Relaxed structures: Fm-3m YSb(100) on Fd-3m Ge(110)

6 cells of YSb(100) on 5 of Ge(110), with [01-3] along [1-11]; the film is strained by +2.2% and −3.7% in the plane and +0.4% along its normal. The learned potential PET-MAD placed the film on the substrate, for up to three pairs of terminations. DFT then relaxed up to 6 Å on each side of the interface, with the rest of the substrate held and the rest of the film rigid, and the same atoms of each slab alone.

The interface (110 Ge, 10 H, 24 Sb and 24 Y atoms), relaxed in r2SCAN+rVV10:
168
Lattice="-8.0016 5.658 0 -4.0008 -11.316 0 0 0 48" pbc="T T F"
H -3.99 -9.374 7.357
H -10.001 -6.18 7.353
H -6 -6.18 7.353
H -7.991 -3.716 7.357
H -3.99 -3.716 7.357
H -10.001 -0.522 7.353
H -6 -0.522 7.353
H -1.999 -0.522 7.353
H -7.991 1.942 7.357
H -3.99 1.942 7.357
Ge -7.998 -8.464 8.599
Ge -3.997 -8.464 8.599
Ge -5.997 -7.087 8.599
Ge -7.998 -2.806 8.599
Ge -3.997 -2.806 8.599
Ge -9.998 -1.429 8.599
Ge -5.997 -1.429 8.599
Ge -1.997 -1.429 8.599
Ge -7.998 2.852 8.599
Ge -5.997 4.229 8.599
Ge -3.997 -9.898 10.57
Ge -9.999 -5.657 10.57
Ge -5.998 -5.657 10.57
Ge -7.998 -4.24 10.57
Ge -3.997 -4.24 10.57
Ge -9.998 0.001 10.57
Ge -5.998 0.001 10.57
Ge -1.997 0.001 10.57
Ge -7.998 1.418 10.57
Ge -3.997 1.418 10.57
Ge -3.999 -8.487 12.573
Ge -10 -7.07 12.572
Ge -5.999 -7.07 12.572
Ge -8 -2.829 12.573
Ge -3.999 -2.829 12.573
Ge -9.999 -1.412 12.572
Ge -5.999 -1.412 12.572
Ge -1.998 -1.412 12.572
Ge -8 2.829 12.573
Ge -3.999 2.829 12.573
Ge -4.001 -9.902 14.573
Ge -10.002 -5.658 14.573
Ge -6.001 -5.658 14.573
Ge -2 -5.658 14.573
Ge -8.002 -4.243 14.573
Ge -4.001 -4.244 14.573
Ge -6.001 0 14.573
Ge -2 0 14.573
Ge -8.002 1.415 14.573
Ge -4.001 1.415 14.573
Ge -4.001 -8.487 16.574
Ge -6.001 -7.072 16.574
Ge -8.002 -2.829 16.574
Ge -4.001 -2.829 16.574
Ge -10.002 -1.414 16.574
Ge -6.001 -1.414 16.574
Ge -2 -1.414 16.574
Ge -8.002 2.829 16.574
Ge -4.001 2.829 16.574
Ge -6.001 4.244 16.574
Ge -4.001 -9.902 18.574
Ge -10.002 -5.658 18.574
Ge -6.001 -5.658 18.574
Ge -2 -5.658 18.574
Ge -8.002 -4.243 18.574
Ge -4.001 -4.244 18.574
Ge -6.001 0 18.574
Ge -2 0 18.574
Ge -8.002 1.415 18.574
Ge -4.001 1.415 18.574
Ge -4.001 -8.487 20.575
Ge -6.001 -7.072 20.575
Ge -8.002 -2.829 20.575
Ge -4.001 -2.829 20.575
Ge -10.002 -1.414 20.575
Ge -6.001 -1.414 20.575
Ge -2 -1.414 20.575
Ge -8.002 2.829 20.575
Ge -4.001 2.829 20.575
Ge -6.001 4.244 20.575
Ge -4.001 -9.902 22.575
Ge -10.002 -5.658 22.575
Ge -6.001 -5.658 22.575
Ge -2 -5.658 22.575
Ge -8.002 -4.243 22.575
Ge -4.001 -4.244 22.575
Ge -6.001 0 22.575
Ge -2 0 22.575
Ge -8.002 1.415 22.575
Ge -4.001 1.415 22.575
Ge -8.032 -2.822 24.55
Ge -1.99 -1.439 24.547
Ge -8.004 -8.482 24.592
Ge -3.973 -8.504 24.616
Ge -5.982 -7.086 24.579
Ge -4.026 -2.8 24.567
Ge -10.012 -1.39 24.56
Ge -6.033 -1.404 24.603
Ge -7.987 2.818 24.581
Ge -6.012 4.232 24.586
Ge -6.028 -5.612 26.529
Ge -2.003 -5.601 26.519
Ge -8.041 -4.24 26.528
Ge -1.971 -0.025 26.515
Ge -3.994 1.303 26.519
Ge -10 -5.702 26.621
Ge -4.006 -4.186 26.579
Ge -7.991 1.423 26.606
Ge -4.002 -9.922 26.664
Ge -6.025 -0.037 26.664
Ge -3.982 -8.195 28.467
Ge -3.839 2.685 28.524
Ge -6.074 -6.875 28.598
Ge -8.204 -2.972 28.558
Ge -6.162 -1.622 28.574
Ge -9.921 -1.187 28.578
Ge -8.144 2.879 28.621
Ge -5.926 4.048 28.622
Ge -3.861 -2.843 28.656
Ge -1.957 -1.117 28.681
Sb -3.403 1.249 30.942
Sb -7.179 -0.668 31.042
Sb -9.393 -6.265 31.088
Y -0.482 0.124 31.125
Sb -3.351 -8.429 31.174
Y -2.371 -5.535 31.193
Sb -5.3 -4.499 31.24
Y -4.212 -1.722 31.228
Y -6.299 2.175 31.227
Sb -1.26 -2.791 31.301
Y -6.281 -7.292 31.361
Y -8.198 -3.545 31.354
Y -3.35 -8.309 34.286
Y -9.361 -6.41 34.29
Sb -2.276 -5.518 34.309
Y -5.279 -4.519 34.295
Y -1.296 -2.665 34.334
Sb -4.27 -1.68 34.329
Y -7.258 -0.772 34.254
Sb -0.358 0.176 34.263
Y -3.329 1.159 34.261
Sb -6.304 2.074 34.314
Sb -6.35 -7.33 34.388
Sb -8.331 -3.583 34.366
Sb -3.318 -8.302 37.358
Y -6.317 -7.361 37.445
Sb -9.319 -6.416 37.358
Y -2.317 -5.474 37.445
Sb -5.318 -4.53 37.358
Y -8.318 -3.588 37.445
Sb -1.317 -2.644 37.358
Y -4.317 -1.702 37.445
Sb -7.319 -0.758 37.358
Y -0.316 0.184 37.445
Sb -3.318 1.128 37.358
Y -6.317 2.07 37.445
Y -3.322 -8.302 40.35
Y -9.323 -6.416 40.35
Y -5.322 -4.53 40.35
Y -1.321 -2.644 40.35
Y -7.323 -0.758 40.35
Y -3.322 1.128 40.35
Sb -6.319 -7.36 40.621
Sb -2.319 -5.474 40.621
Sb -8.32 -3.588 40.621
Sb -4.319 -1.702 40.621
Sb -0.318 0.184 40.621
Sb -6.319 2.07 40.621

The strained slab of Fm-3m YSb(100) alone (24 Sb and 24 Y atoms), relaxed in r2SCAN+rVV10:
48
Lattice="-8.0016 5.658 0 -4.0008 -11.316 0 0 0 23.04" pbc="T T F"
Sb -3.326 -8.291 6.757
Sb -9.328 -6.405 6.757
Sb -5.327 -4.519 6.757
Sb -1.326 -2.633 6.757
Sb -7.327 -0.747 6.757
Sb -3.326 1.139 6.757
Y -6.327 -7.348 7.003
Y -2.327 -5.462 7.003
Y -8.328 -3.576 7.003
Y -4.327 -1.69 7.003
Y -0.326 0.196 7.003
Y -6.327 2.082 7.003
Y -3.327 -8.293 9.92
Y -9.328 -6.407 9.92
Y -5.327 -4.521 9.92
Y -1.327 -2.635 9.92
Y -7.328 -0.749 9.92
Y -3.327 1.137 9.92
Sb -6.328 -7.35 10.014
Sb -2.327 -5.464 10.014
Sb -8.328 -3.578 10.014
Sb -4.327 -1.692 10.014
Sb -0.326 0.194 10.014
Sb -6.328 2.08 10.014
Sb -3.329 -8.295 13.022
Sb -9.33 -6.409 13.022
Sb -5.329 -4.523 13.022
Sb -1.328 -2.637 13.022
Sb -7.329 -0.751 13.022
Sb -3.329 1.135 13.022
Y -6.328 -7.353 13.109
Y -2.328 -5.467 13.109
Y -8.329 -3.581 13.109
Y -4.328 -1.695 13.109
Y -0.327 0.191 13.109
Y -6.328 2.077 13.109
Y -3.333 -8.295 16.015
Y -9.334 -6.409 16.015
Y -5.333 -4.523 16.015
Y -1.332 -2.637 16.015
Y -7.333 -0.751 16.015
Y -3.333 1.135 16.015
Sb -6.33 -7.353 16.285
Sb -2.329 -5.467 16.285
Sb -8.331 -3.581 16.285
Sb -4.33 -1.695 16.285
Sb -0.329 0.191 16.285
Sb -6.33 2.077 16.285
